Relaxed structures: Fm-3m HoTe(100) on P-4m2 AlGaAs2(100) [zincblende (110)]

6 cells of HoTe(100) on 5 of AlGaAs2(100), with [01-3] along [02-1]; the film is strained by +3.8% and −1.8% in the plane and +0.0% along its normal. The learned potential PET-MAD placed the film on the substrate, for up to three pairs of terminations. DFT then relaxed up to 6 Å on each side of the interface, with the rest of the substrate held and the rest of the film rigid, and the same atoms of each slab alone.

The interface (30 Al, 60 As, 30 Ga, 24 Ho and 24 Te atoms), relaxed in r2SCAN+rVV10:
168
Lattice="-7.9918 5.6719 0 -3.9959 -11.3438 0 0 0 50.4" pbc="T T F"
As -4.005 -10.103 7.603
As -8.001 -4.431 7.603
As -4.005 -4.431 7.603
As -8.001 1.241 7.603
As -4.005 1.241 7.603
Al -6.002 -8.917 8.26
Al -9.998 -3.245 8.26
Al -6.002 -3.245 8.26
Al -2.006 -3.245 8.26
Al -6.002 2.427 8.26
Ga -3.996 -11.322 9.75
As -9.991 -7.084 9.842
As -5.995 -7.084 9.842
Ga -7.992 -5.65 9.75
Ga -3.996 -5.65 9.75
As -9.991 -1.412 9.842
As -5.995 -1.412 9.842
As -1.999 -1.412 9.842
Ga -7.992 0.022 9.75
Ga -3.996 0.022 9.75
As -3.999 -9.939 11.817
Al -5.996 -8.516 11.842
As -7.995 -4.267 11.817
As -3.999 -4.267 11.817
Al -9.992 -2.844 11.842
Al -5.996 -2.844 11.842
Al -2 -2.844 11.842
As -7.995 1.404 11.817
As -3.999 1.405 11.817
Al -5.996 2.828 11.842
As -5.994 -7.093 13.827
Ga -7.992 -5.672 13.827
Ga -3.996 -5.672 13.827
As -9.99 -1.421 13.827
As -5.994 -1.421 13.827
As -1.998 -1.421 13.827
Ga -7.992 0 13.827
Ga -3.996 0 13.827
Ga 0 0 13.827
As -5.994 4.251 13.827
As -3.996 -9.923 15.825
Al -5.994 -8.508 15.825
As -7.992 -4.251 15.825
As -3.996 -4.251 15.825
Al -9.99 -2.836 15.825
Al -5.994 -2.836 15.825
Al -1.998 -2.836 15.825
As -7.992 1.421 15.825
As -3.996 1.421 15.825
Al -5.994 2.836 15.825
As -5.994 -7.093 17.823
Ga -7.992 -5.672 17.823
Ga -3.996 -5.672 17.823
As -9.99 -1.421 17.823
As -5.994 -1.421 17.823
As -1.998 -1.421 17.823
Ga -7.992 0 17.823
Ga -3.996 0 17.823
Ga 0 0 17.823
As -5.994 4.251 17.823
As -3.996 -9.923 19.821
Al -5.994 -8.508 19.821
As -7.992 -4.251 19.821
As -3.996 -4.251 19.821
Al -9.99 -2.836 19.821
Al -5.994 -2.836 19.821
Al -1.998 -2.836 19.821
As -7.992 1.421 19.821
As -3.996 1.421 19.821
Al -5.994 2.836 19.821
As -5.994 -7.093 21.819
Ga -7.992 -5.672 21.819
Ga -3.996 -5.672 21.819
As -9.99 -1.421 21.819
As -5.994 -1.421 21.819
As -1.998 -1.421 21.819
Ga -7.992 0 21.819
Ga -3.996 0 21.819
Ga 0 0 21.819
As -5.994 4.251 21.819
As -3.996 -9.923 23.817
Al -5.994 -8.508 23.817
As -7.992 -4.251 23.817
As -3.996 -4.251 23.817
Al -9.99 -2.836 23.817
Al -5.994 -2.836 23.817
Al -1.998 -2.836 23.817
As -7.992 1.421 23.817
As -3.996 1.421 23.817
Al -5.994 2.836 23.817
As -9.97 -7.1 25.844
As -6 -7.096 25.839
Ga -4.001 -5.692 25.802
As -9.986 -1.442 25.814
As -5.991 -1.439 25.839
As -1.997 -1.43 25.832
Ga -7.997 -0.039 25.775
Ga -3.993 0.005 25.807
Ga -7.982 5.636 25.769
Ga -7.976 -5.637 25.872
As -3.979 -9.88 27.693
As -4 -4.273 27.791
Al -9.91 -2.881 27.795
Al -1.973 -2.908 27.798
As -8 1.322 27.778
As -3.982 1.561 27.772
Al -5.928 -8.398 27.928
Al -6.015 -2.866 27.85
Al -6.114 2.856 27.879
As -7.977 -4.366 27.985
Ga -3.888 -0.296 29.258
Ga -3.966 -11.07 29.764
As -9.938 -1.578 29.838
As -1.935 -1.567 29.876
As -5.898 -1.432 29.924
Ga -8.099 0.093 29.918
As -5.895 -7.104 30.02
Ga -3.859 -5.46 29.954
As -6.137 3.91 30.067
Ga -8.098 -5.682 30.246
Ho -3.913 -2.687 31.563
Ho -6.314 1.408 31.759
Ho -10.118 -0.531 32.288
Ho -8.09 4.962 32.265
Ho -6.176 -8.051 32.606
Ho -8.218 -4.312 32.896
Te -3.276 0.364 32.92
Te -3.24 -9.097 33.092
Te -9.099 2.234 33.128
Te -5.206 -5.16 33.199
Te -7.252 -1.426 33.185
Te -9.149 -7.272 33.283
Ho -3.245 -9.065 36.134
Ho -7.211 -1.485 36.148
Ho -3.26 0.387 36.054
Te -6.228 -8.123 36.156
Ho -9.248 -7.175 36.207
Te -2.232 -6.232 36.236
Ho -5.211 -5.276 36.17
Te -8.23 -4.333 36.18
Ho -1.221 -3.398 36.15
Te -0.254 -0.553 36.181
Te -4.216 -2.442 36.293
Te -6.223 1.333 36.317
Te -3.228 -9.068 39.113
Te -9.222 -7.178 39.113
Te -5.226 -5.287 39.113
Te -1.23 -3.396 39.113
Te -7.224 -1.506 39.113
Te -3.228 0.385 39.113
Ho -6.221 -8.127 39.591
Ho -2.225 -6.236 39.591
Ho -8.219 -4.345 39.591
Ho -4.223 -2.455 39.591
Ho -0.227 -0.564 39.591
Ho -6.221 1.327 39.591
Ho -3.223 -9.067 42.052
Ho -9.217 -7.176 42.052
Ho -5.221 -5.286 42.052
Ho -1.225 -3.395 42.052
Ho -7.219 -1.504 42.052
Ho -3.223 0.386 42.052
Te -6.221 -8.122 42.698
Te -2.225 -6.231 42.698
Te -8.219 -4.341 42.698
Te -4.223 -2.45 42.698
Te -0.227 -0.559 42.698
Te -6.221 1.331 42.698

The strained slab of Fm-3m HoTe(100) alone (24 Ho and 24 Te atoms), relaxed in r2SCAN+rVV10:
48
Lattice="-7.9918 5.6719 0 -3.9959 -11.3438 0 0 0 23.04" pbc="T T F"
Te -9.191 -7.189 6.574
Te -5.195 -5.297 6.569
Te -11.187 -3.408 6.57
Te -1.199 -3.407 6.571
Te -7.193 -1.516 6.572
Te -3.199 0.376 6.572
Ho -6.191 -8.133 7.269
Ho -2.2 -6.242 7.268
Ho -8.19 -4.353 7.268
Ho -4.196 -2.462 7.268
Ho -0.202 -0.57 7.269
Ho -6.197 1.32 7.268
Ho -3.2 -9.078 9.645
Ho -9.192 -7.188 9.648
Ho -5.196 -5.299 9.645
Ho -1.201 -3.407 9.646
Ho -7.196 -1.516 9.646
Ho -3.194 0.372 9.647
Te -6.197 -8.133 10.238
Te -2.201 -6.243 10.237
Te -8.195 -4.351 10.237
Te -4.199 -2.462 10.237
Te -0.2 -0.571 10.238
Te -6.194 1.319 10.237
Te -3.209 -9.075 12.914
Te -9.203 -7.184 12.914
Te -5.207 -5.294 12.914
Te -1.212 -3.403 12.914
Te -7.205 -1.513 12.914
Te -3.209 0.378 12.914
Ho -6.202 -8.133 13.392
Ho -2.206 -6.243 13.392
Ho -8.2 -4.352 13.392
Ho -4.204 -2.462 13.392
Ho -0.208 -0.571 13.392
Ho -6.202 1.32 13.392
Ho -3.204 -9.074 15.852
Ho -9.198 -7.183 15.852
Ho -5.202 -5.293 15.852
Ho -1.206 -3.402 15.852
Ho -7.2 -1.511 15.852
Ho -3.204 0.379 15.852
Te -6.203 -8.129 16.499
Te -2.207 -6.238 16.499
Te -8.201 -4.348 16.499
Te -4.205 -2.457 16.499
Te -0.209 -0.566 16.499
Te -6.203 1.324 16.499

The interface (30 Al, 60 As, 30 Ga, 24 Ho and 24 Te atoms), relaxed in r2SCAN+rVV10:
168
Lattice="-7.9918 5.6719 0 -3.9959 -11.3438 0 0 0 50.4" pbc="T T F"
As -5.997 -7.261 7.68
As -9.993 -1.589 7.68
As -5.997 -1.589 7.68
As -2.001 -1.589 7.68
As -5.997 4.082 7.68
Ga -7.995 -6.09 8.372
Ga -3.999 -6.09 8.372
Ga -7.995 -0.418 8.372
Ga -3.999 -0.418 8.372
Ga -7.995 5.254 8.372
Al -5.994 -8.497 9.811
Al -9.99 -2.825 9.811
Al -5.994 -2.825 9.811
Al -1.998 -2.825 9.811
Al -5.994 2.846 9.811
As -3.998 -9.912 9.929
As -7.994 -4.241 9.929
As -3.998 -4.24 9.929
As -7.994 1.431 9.929
As -3.998 1.431 9.929
As -5.991 -7.128 11.884
Ga -7.988 -5.69 11.927
Ga -3.992 -5.69 11.927
As -9.987 -1.456 11.884
As -5.991 -1.456 11.884
As -1.995 -1.456 11.884
Ga -7.988 -0.018 11.927
Ga -3.992 -0.018 11.927
As -5.991 4.216 11.884
Ga -7.988 5.654 11.927
As -3.996 -9.923 13.905
Al -5.994 -8.508 13.905
As -7.992 -4.251 13.905
As -3.996 -4.251 13.905
Al -9.99 -2.836 13.905
Al -5.994 -2.836 13.905
Al -1.998 -2.836 13.905
As -7.992 1.421 13.905
As -3.996 1.421 13.905
Al -5.994 2.836 13.905
As -5.994 -7.093 15.903
Ga -7.992 -5.672 15.903
Ga -3.996 -5.672 15.903
As -9.99 -1.421 15.903
As -5.994 -1.421 15.903
As -1.998 -1.421 15.903
Ga -7.992 0 15.903
Ga -3.996 0 15.903
Ga 0 0 15.903
As -5.994 4.251 15.903
As -3.996 -9.923 17.901
Al -5.994 -8.508 17.901
As -7.992 -4.251 17.901
As -3.996 -4.251 17.901
Al -9.99 -2.836 17.901
Al -5.994 -2.836 17.901
Al -1.998 -2.836 17.901
As -7.992 1.421 17.901
As -3.996 1.421 17.901
Al -5.994 2.836 17.901
As -5.994 -7.093 19.899
Ga -7.992 -5.672 19.899
Ga -3.996 -5.672 19.899
As -9.99 -1.421 19.899
As -5.994 -1.421 19.899
As -1.998 -1.421 19.899
Ga -7.992 0 19.899
Ga -3.996 0 19.899
Ga 0 0 19.899
As -5.994 4.251 19.899
As -3.996 -9.923 21.897
Al -5.994 -8.508 21.897
As -7.992 -4.251 21.897
As -3.996 -4.251 21.897
Al -9.99 -2.836 21.897
Al -5.994 -2.836 21.897
Al -1.998 -2.836 21.897
As -7.992 1.421 21.897
As -3.996 1.421 21.897
Al -5.994 2.836 21.897
As -5.994 -7.093 23.895
Ga -7.992 -5.672 23.895
Ga -3.996 -5.672 23.895
As -9.99 -1.421 23.895
As -5.994 -1.421 23.895
As -1.998 -1.421 23.895
Ga -7.992 0 23.895
Ga -3.996 0 23.895
Ga 0 0 23.895
As -5.994 4.251 23.895
As -4.009 -9.932 25.903
Al -6.006 -8.52 25.888
As -8.019 -4.202 25.865
As -4.017 -4.248 25.925
Al -2 -2.866 25.892
Al -10.017 -2.812 25.9
Al -6.022 -2.816 25.915
As -7.979 1.417 25.892
As -4.013 1.395 25.885
Al -5.993 2.844 25.895
As -6.067 -7.009 27.806
Ga -4.033 -0.128 27.802
Ga -4.033 -11.307 27.943
As -10.006 -7.06 27.856
Ga -4.011 -5.687 27.926
Ga -8.074 -5.594 27.856
As -1.998 -1.47 27.913
As -9.98 -1.404 27.916
Ga -7.968 0.002 27.882
As -6.05 -1.533 28.032
Al -6.202 -8.302 29.85
Al -2.071 -3.032 29.781
As -3.89 1.188 29.791
As -4.133 -9.834 29.874
As -7.829 1.656 29.894
Al -10.055 -2.779 29.951
Al -5.628 3.083 29.964
As -8.113 -4.582 30.103
As -4.044 -4.421 30.059
Al -6.172 -3.011 30.232
Ho -6.004 -0.161 31
Ho -1.786 1.066 32.027
Ho -7.757 -6.733 32.092
Ho -7.387 2.787 32.546
Ho -9.11 -3.059 32.648
Ho -3.421 -4.994 32.753
Te -2.385 -1.98 32.768
Te -4.322 -7.818 33.129
Te -10.572 -5.726 33.134
Te -8.407 -0.134 33.143
Te -6.341 -4.214 33.249
Te -4.58 1.731 33.2
Ho -2.459 -2.031 36.037
Ho -4.465 -7.734 36.103
Ho -10.437 -5.851 36.114
Te -3.402 -4.897 36.111
Ho -6.448 -3.976 36.149
Ho -8.367 -0.205 36.13
Te -7.473 2.672 36.122
Te -9.434 -3.014 36.171
Te -1.462 0.776 36.221
Ho -4.469 1.699 36.156
Te -7.459 -6.813 36.282
Te -5.424 -1.146 36.258
Te -4.454 -7.741 39.083
Te -10.447 -5.851 39.083
Te -6.451 -3.96 39.083
Te -2.455 -2.069 39.083
Te -8.449 -0.179 39.083
Te -4.453 1.712 39.083
Ho -7.446 -6.8 39.562
Ho -3.45 -4.909 39.562
Ho -9.444 -3.018 39.562
Ho -5.448 -1.128 39.562
Ho -1.452 0.763 39.562
Ho -7.446 2.653 39.562
Ho -4.448 -7.74 42.022
Ho -10.442 -5.849 42.022
Ho -6.446 -3.959 42.022
Ho -2.45 -2.068 42.022
Ho -8.444 -0.178 42.022
Ho -4.448 1.713 42.022
Te -7.447 -6.795 42.669
Te -3.451 -4.905 42.669
Te -9.445 -3.014 42.669
Te -5.449 -1.123 42.669
Te -1.453 0.767 42.669
Te -7.447 2.658 42.669
